Relaxed point defects in PbO2 (Pnma)

Each is one defect in a periodic cell, named by the atoms that it adds and removes. Nearby atoms may have rearranged, and its site needn't be the most stable one. Unless it was free, the lattice is the bulk crystal's, which may come from another functional.

One interstitial O atom (O33Pb16, net moment 1 μB), relaxed in r2SCAN with the lattice free:
49
Lattice="-0.0807 -7.1461 -5.6706 0.1292 -7.1577 5.6857 -7.9582 0.0235 5.5244" pbc="T T T"
O -3.146 -7.91 -2.269
O -1.067 -6.234 -2.181
O -1.125 -9.748 -2.089
Pb -1.131 -4.438 -1.022
Pb -1.228 -11.59 -0.879
Pb -1.283 -7.972 -0.831
O -5.262 -6.251 -0.791
O -3.018 -5.026 0.165
O -2.859 -11.612 0.544
O -3.783 -4.048 0.55
O -0.785 -13.389 0.644
O -0.806 -9.824 0.632
O -1.016 -2.854 0.603
O -2.864 -8.076 0.657
O -0.845 -6.205 0.651
Pb -6.719 -6.232 0.813
Pb -2.627 -9.856 1.931
Pb -2.612 -13.339 1.951
O -6.903 -8.044 2.056
Pb -2.564 -6.41 2.062
O -6.811 -4.43 2.07
Pb -2.63 -2.499 2.051
O -4.85 -9.818 2.181
O -4.812 -6.287 2.195
O -4.858 -2.558 2.238
O -2.955 -4.452 3.113
O -3.024 -11.574 3.308
O -3.039 -8.111 3.413
O -0.951 -9.795 3.482
Pb -5.297 -11.58 3.579
Pb -5.29 -8 3.599
O -1.009 -6.288 3.608
Pb -5.183 -4.433 3.591
Pb -5.324 -0.868 3.62
Pb -1.201 -8.085 4.843
O -5.099 -9.758 4.886
O -4.98 -6.206 4.905
O -4.969 -2.657 4.92
O -7.04 -11.565 4.989
O -7.062 -7.934 4.998
O -6.986 -4.42 4.979
O -7.129 -1.006 5.016
O -2.757 -7.984 6.339
Pb -6.568 -6.219 6.448
Pb -6.585 -2.675 6.439
Pb -6.598 -9.782 6.479
O -6.789 -7.99 7.745
O -6.836 -4.432 7.724
O -4.758 -6.199 7.862

One interstitial H atom (HO48Pb24), relaxed in r2SCAN with the lattice free:
73
Lattice="-8.0124 -0.0169 -5.5608 8.142 0.0247 -5.7509 -0.0263 -10.5889 0.0073" pbc="T T T"
Pb -2.671 -9.681 -9.31
Pb -2.666 -6.142 -9.287
Pb -2.663 -2.643 -9.274
O 1.149 -7.921 -9.189
O 1.255 -4.417 -9.16
O 1.174 -0.854 -9.164
O 3.196 -9.668 -9.133
O 3.29 -6.245 -9.089
O 3.247 -2.6 -9.109
O -1.05 -9.698 -7.849
O -3.107 -7.925 -7.835
O -1.063 -6.145 -7.802
O -3.133 -4.376 -7.836
O -1.03 -2.65 -7.796
O -3.086 -0.882 -7.838
Pb 2.791 -7.936 -7.68
Pb 2.792 -0.871 -7.67
Pb 2.802 -4.403 -7.624
Pb 6.776 -4.382 -6.554
Pb -1.291 -7.931 -6.507
Pb 6.779 -7.86 -6.531
Pb -1.28 -4.396 -6.476
Pb -1.266 -0.867 -6.51
Pb 6.743 -0.926 -6.521
O 3.007 -9.681 -6.386
O 2.999 -6.19 -6.364
O 2.984 -2.627 -6.36
O -5.13 -9.7 -6.272
O 0.934 -7.93 -6.276
O -5.128 -6.194 -6.259
O -5.107 -2.644 -6.266
O 0.947 -4.406 -6.235
O 0.969 -0.854 -6.241
O -7.151 -4.413 -6.133
O -7.166 -0.889 -6.137
O 7.125 -9.672 -5.261
O -0.885 -9.697 -5.109
O -0.852 -6.176 -5.073
O 7.213 -6.113 -5.145
O -0.839 -2.61 -5.059
O 7.217 -2.641 -5.124
O -2.914 -7.921 -4.955
O 5.152 -7.87 -5.014
O 5.138 -4.371 -5.026
O -2.909 -0.899 -4.966
O 5.151 -0.877 -5.012
Pb 1.396 -9.658 -4.887
O -2.885 -4.399 -4.939
Pb 1.363 -6.154 -4.831
Pb 1.356 -2.61 -4.82
Pb -6.762 -9.718 -4.74
Pb -6.711 -6.191 -4.725
Pb -6.705 -2.652 -4.72
Pb -2.755 -9.723 -3.73
Pb -2.671 -6.178 -3.668
Pb -2.696 -2.642 -3.65
O 3.17 -9.678 -3.472
O 1.105 -7.935 -3.529
O 1.105 -4.38 -3.508
O 3.112 -2.563 -3.454
O 1.074 -0.739 -3.479
O 3.14 -6.149 -3.442
H -0.19 -10.328 -2.74
O -0.975 -9.923 -2.291
O -3.027 -8.123 -2.18
O -3.16 -4.413 -2.192
O -3.141 -0.834 -2.189
O -1.125 -6.166 -2.137
O -1.116 -2.654 -2.13
Pb 2.697 -7.924 -2.012
Pb 2.671 -4.389 -1.986
Pb 2.716 -0.854 -1.993
O 0.816 -7.953 -0.614

One interstitial He atom (HeO48Pb24), relaxed in r2SCAN with the lattice free:
73
Lattice="-8.1218 0 -5.6452 8.1081 0 -5.6255 0 -10.5462 0" pbc="T T T"
Pb -2.752 -9.666 -9.291
Pb -2.752 -6.153 -9.291
Pb -2.745 -2.637 -9.297
O 1.091 -7.91 -9.111
O 1.08 -4.382 -9.114
O 1.08 -0.891 -9.114
O 3.153 -9.697 -9.034
O 3.153 -6.122 -9.034
O 3.154 -2.637 -9.041
O -3.192 -7.91 -7.852
O -3.18 -4.397 -7.865
O -3.18 -0.876 -7.865
O -1.119 -9.669 -7.793
O -1.119 -6.151 -7.793
O -1.125 -2.637 -7.784
Pb 2.715 -7.91 -7.61
Pb 2.719 -4.39 -7.609
Pb 2.719 -0.883 -7.609
Pb -1.304 -7.91 -6.5
Pb 6.767 -7.91 -6.464
Pb -1.336 -4.391 -6.481
Pb 6.761 -4.388 -6.463
Pb -1.336 -0.882 -6.481
Pb 6.761 -0.885 -6.463
O -5.215 -9.691 -6.334
O 2.937 -9.663 -6.301
O 2.937 -6.156 -6.301
O -5.215 -6.128 -6.334
O -5.183 -2.637 -6.309
O 2.966 -2.637 -6.299
O -7.243 -7.91 -6.222
O 0.883 -7.91 -6.224
O -7.256 -4.377 -6.23
O 0.897 -4.375 -6.236
O -7.256 -0.896 -6.23
O 0.897 -0.898 -6.236
O -0.872 -9.716 -5.052
O -0.872 -6.104 -5.052
O 7.201 -9.668 -5.031
O 5.151 -7.91 -4.956
O 7.201 -6.151 -5.031
O -2.962 -4.396 -4.97
O 5.144 -4.4 -4.957
O -0.901 -2.637 -5.047
O 7.194 -2.637 -5.026
O -2.962 -0.877 -4.97
O 5.144 -0.873 -4.957
He -4.968 -7.91 -4.925
O -2.811 -7.91 -4.939
Pb -6.822 -9.686 -4.792
Pb 1.328 -9.676 -4.794
Pb -6.822 -6.133 -4.792
Pb 1.328 -6.143 -4.794
Pb -6.804 -2.637 -4.799
Pb 1.33 -2.637 -4.802
Pb -2.71 -9.683 -3.653
Pb -2.71 -6.136 -3.653
Pb -2.729 -2.637 -3.666
O 1.085 -7.91 -3.494
O 1.104 -4.385 -3.487
O 1.104 -0.888 -3.487
O 3.151 -9.663 -3.411
O 3.151 -6.156 -3.411
O 3.162 -2.637 -3.404
O -3.178 -7.91 -2.242
O -3.162 -4.39 -2.227
O -3.162 -0.883 -2.227
O -1.109 -9.665 -2.141
O -1.109 -6.154 -2.141
O -1.114 -2.637 -2.149
Pb 2.694 -7.91 -1.99
Pb 2.712 -4.386 -1.975
Pb 2.712 -0.887 -1.975

One interstitial C atom (CO48Pb24), relaxed in r2SCAN with the lattice free:
73
Lattice="-7.984 -0.0009 -5.519 8.2528 0.0251 -5.9129 -0.016 -10.7972 0.0226" pbc="T T T"
O -0.539 -9.844 -10.78
Pb -2.538 -9.901 -9.387
Pb -2.434 -2.701 -9.435
O 1.402 -4.504 -9.307
O 1.406 -0.904 -9.294
O 3.239 -9.665 -9.183
O 3.392 -6.416 -9.237
O 3.413 -2.7 -9.207
O 1.123 -7.71 -9.068
C 0.381 -7.431 -8.067
O -0.662 -6.711 -8.126
O 5.109 -4.601 -8.057
O 5.031 -0.731 -8.034
O -3.026 -7.932 -7.894
O -2.759 -4.801 -7.923
O -2.977 -0.929 -7.913
O -1.096 -9.863 -7.772
O -0.975 -2.697 -7.84
Pb 3.18 -8.083 -7.658
Pb 2.933 -4.51 -7.743
Pb 2.857 -0.883 -7.698
Pb -5.108 -0.972 -7.521
O 0.727 -7.938 -6.925
Pb 6.944 -4.486 -6.775
Pb 7.059 -8.079 -6.699
Pb 6.951 -0.883 -6.708
O 2.992 -2.721 -6.458
Pb -1.226 -0.91 -6.516
O 2.893 -9.808 -6.406
O 2.947 -6.354 -6.428
Pb -1.24 -4.417 -6.449
O -5.03 -9.951 -6.302
Pb -1.562 -8.242 -6.342
O -5.002 -6.234 -6.325
O 0.931 -4.557 -6.316
O -4.934 -2.756 -6.259
O 1.002 -0.907 -6.262
O -7.067 -4.438 -6.168
O -7.035 -0.993 -6.12
O -6.944 -8.08 -5.968
O 7.36 -6.256 -5.399
O -0.928 -6.408 -5.284
O 7.369 -2.694 -5.326
O 5.33 -8.124 -5.17
O 5.304 -4.459 -5.209
O 5.359 -0.873 -5.159
O -0.771 -9.862 -5.066
O -0.803 -2.657 -5.101
O -2.811 -4.49 -4.894
Pb 1.453 -2.724 -4.879
O -2.828 -0.848 -4.91
Pb -6.6 -10.024 -4.765
Pb 1.432 -10.024 -4.773
O -3.006 -8.179 -4.786
Pb -6.584 -6.167 -4.816
Pb 1.343 -6.201 -4.837
Pb -6.622 -2.723 -4.71
Pb 5.349 -6.293 -4.041
O 1.218 -8.094 -3.768
Pb -2.707 -2.674 -3.681
Pb -2.654 -6.291 -3.626
O 3.18 -6.225 -3.56
Pb -2.661 -9.94 -3.53
O 3.27 -9.87 -3.492
O 1.149 -4.423 -3.547
O 3.38 -2.842 -3.519
O 1.323 -0.999 -3.518
O -0.991 -6.319 -2.221
O -0.989 -9.953 -2.094
O -2.972 -8.147 -2.094
Pb 2.769 -8.094 -2.071
Pb 2.853 -4.488 -2.088
O -1.225 -2.67 -2.129

One interstitial F atom (FO48Pb24), relaxed in r2SCAN with the lattice free:
73
Lattice="-8.1382 -0.0468 -5.6771 8.0966 0.0251 -5.6161 -0.046 -10.6572 -0.0202" pbc="T T T"
Pb -2.86 -9.829 -9.382
Pb -2.783 -2.696 -9.334
O 1.035 -8.069 -9.221
O 1.047 -4.458 -9.126
O 3.109 -2.685 -9.052
O 1.051 -0.904 -9.132
O 3.054 -6.25 -8.936
O -3.344 -8.029 -7.951
O -3.237 -4.527 -7.917
O -3.223 -0.981 -7.908
O -1.302 -9.805 -7.828
Pb 2.671 -8.149 -7.786
O -1.237 -6.328 -7.818
O -1.166 -2.757 -7.816
Pb 2.681 -4.4 -7.628
Pb 2.667 -0.931 -7.633
Pb -1.607 -8.064 -6.534
Pb 6.712 -8.005 -6.5
Pb -1.383 -4.534 -6.54
Pb 6.765 -4.428 -6.517
Pb -1.378 -0.962 -6.544
Pb 6.736 -0.895 -6.48
O -5.252 -9.849 -6.375
O 2.732 -9.808 -6.36
F 0.634 -8.151 -6.443
O -5.27 -6.299 -6.288
O -5.223 -2.73 -6.31
O 2.839 -2.647 -6.297
O -7.256 -0.953 -6.278
O 3.54 -5.808 -6.155
O 0.891 -4.614 -6.179
O -7.287 -4.496 -6.243
O 0.783 -0.937 -6.225
O 2.651 -6.867 -6.007
O 7.136 -9.78 -5.073
O -0.986 -9.746 -5.111
O -1.005 -6.36 -5.097
O 7.164 -6.223 -5.068
O -0.923 -2.794 -5.097
O -3.12 -8.046 -4.97
O 5.124 -7.987 -4.963
O -2.993 -4.526 -5.02
O 7.2 -2.6 -5.038
O -2.917 -0.953 -4.992
O 5.106 -0.881 -4.975
Pb -6.883 -9.864 -4.903
O 5.223 -4.375 -4.945
Pb 1.212 -9.876 -4.79
Pb -6.881 -6.266 -4.816
Pb -6.85 -2.712 -4.813
Pb 1.268 -2.71 -4.77
Pb 1.078 -6.172 -4.563
Pb -2.76 -9.841 -3.697
Pb -2.821 -6.261 -3.671
Pb 5.286 -6.198 -3.704
Pb -2.734 -2.726 -3.705
O 1.011 -8.081 -3.58
O -4.995 -9.883 -3.501
O 1.053 -0.95 -3.478
O 3.062 -9.818 -3.426
O 0.98 -4.383 -3.379
O 3.116 -2.708 -3.388
O 3.009 -6.193 -3.342
O -3.21 -8.068 -2.269
O -3.145 -4.427 -2.312
O -3.202 -0.936 -2.259
O -1.165 -9.824 -2.187
O -1.162 -6.265 -2.202
O -1.122 -2.666 -2.168
Pb 2.623 -8.022 -1.977
Pb 2.695 -0.93 -1.97
Pb 2.702 -4.45 -1.909
O 0.82 -8.031 -0.652

One interstitial B atom (BO48Pb24), relaxed in r2SCAN with the lattice free:
73
Lattice="-7.9088 0 -5.4939 8.213 0.0001 -5.9379 0.0001 -10.7457 -0.0001" pbc="T T T"
O -0.515 -6.31 -10.814
O -0.515 -2.648 -10.814
Pb -2.373 -6.276 -9.401
O 1.528 -4.479 -9.361
Pb -2.373 -2.682 -9.401
O 3.182 -6.661 -9.329
O 3.182 -2.297 -9.329
O 1.072 -8.662 -8.943
O 1.072 -0.296 -8.942
B 0.481 -9.852 -8.545
O 4.897 -4.479 -8.215
O -2.819 -8.207 -7.936
O -2.882 -4.479 -7.94
O -2.819 -0.751 -7.936
O -0.687 -9.852 -7.841
O -0.891 -6.267 -7.812
O -0.891 -2.691 -7.812
Pb 2.96 -8.102 -7.694
Pb 2.799 -4.479 -7.655
Pb 2.96 -0.856 -7.694
Pb 6.922 -8.074 -6.758
Pb 6.863 -4.479 -6.774
Pb 6.922 -0.884 -6.758
O 3.081 -9.852 -6.467
O 3.048 -6.286 -6.496
Pb -1.196 -4.479 -6.468
O 3.048 -2.672 -6.496
O -4.852 -9.852 -6.398
Pb -1.182 -7.986 -6.45
Pb -1.182 -0.972 -6.45
O -4.918 -6.246 -6.34
O 1.038 -4.479 -6.265
O -4.918 -2.712 -6.34
O 1.033 -8.076 -6.199
O 1.033 -0.882 -6.199
O -6.906 -8.072 -5.965
O -6.906 -0.887 -5.965
O 7.283 -9.852 -5.378
O 5.277 -8.007 -5.223
O 5.352 -4.479 -5.201
O 5.277 -0.951 -5.223
O -0.834 -9.852 -5.149
O -0.772 -6.218 -5.061
O -0.772 -2.74 -5.061
O -2.805 -8.035 -4.952
O -2.805 -0.923 -4.952
Pb 1.466 -6.285 -4.86
O -2.889 -4.479 -4.949
Pb 1.466 -2.673 -4.86
Pb -6.371 -9.852 -4.847
Pb 1.379 -9.852 -4.809
Pb -6.557 -6.2 -4.817
Pb -6.557 -2.758 -4.817
Pb 5.37 -9.852 -4.044
Pb -2.596 -9.852 -3.664
Pb -2.724 -6.276 -3.663
Pb -2.724 -2.682 -3.663
O 3.222 -9.852 -3.629
O 3.34 -6.324 -3.589
O 1.301 -4.479 -3.567
O 3.34 -2.634 -3.589
O 1.197 -8.029 -3.474
O 1.197 -0.929 -3.473
O -4.766 -9.852 -3.396
O -0.994 -9.852 -2.161
O -3.073 -8.084 -2.177
O -3.073 -0.874 -2.177
Pb 2.887 -8.038 -2.118
O -1.153 -6.228 -2.104
Pb 2.875 -4.479 -2.115
O -1.153 -2.73 -2.104
Pb 2.887 -0.92 -2.118
O 0.905 -4.479 -0.657
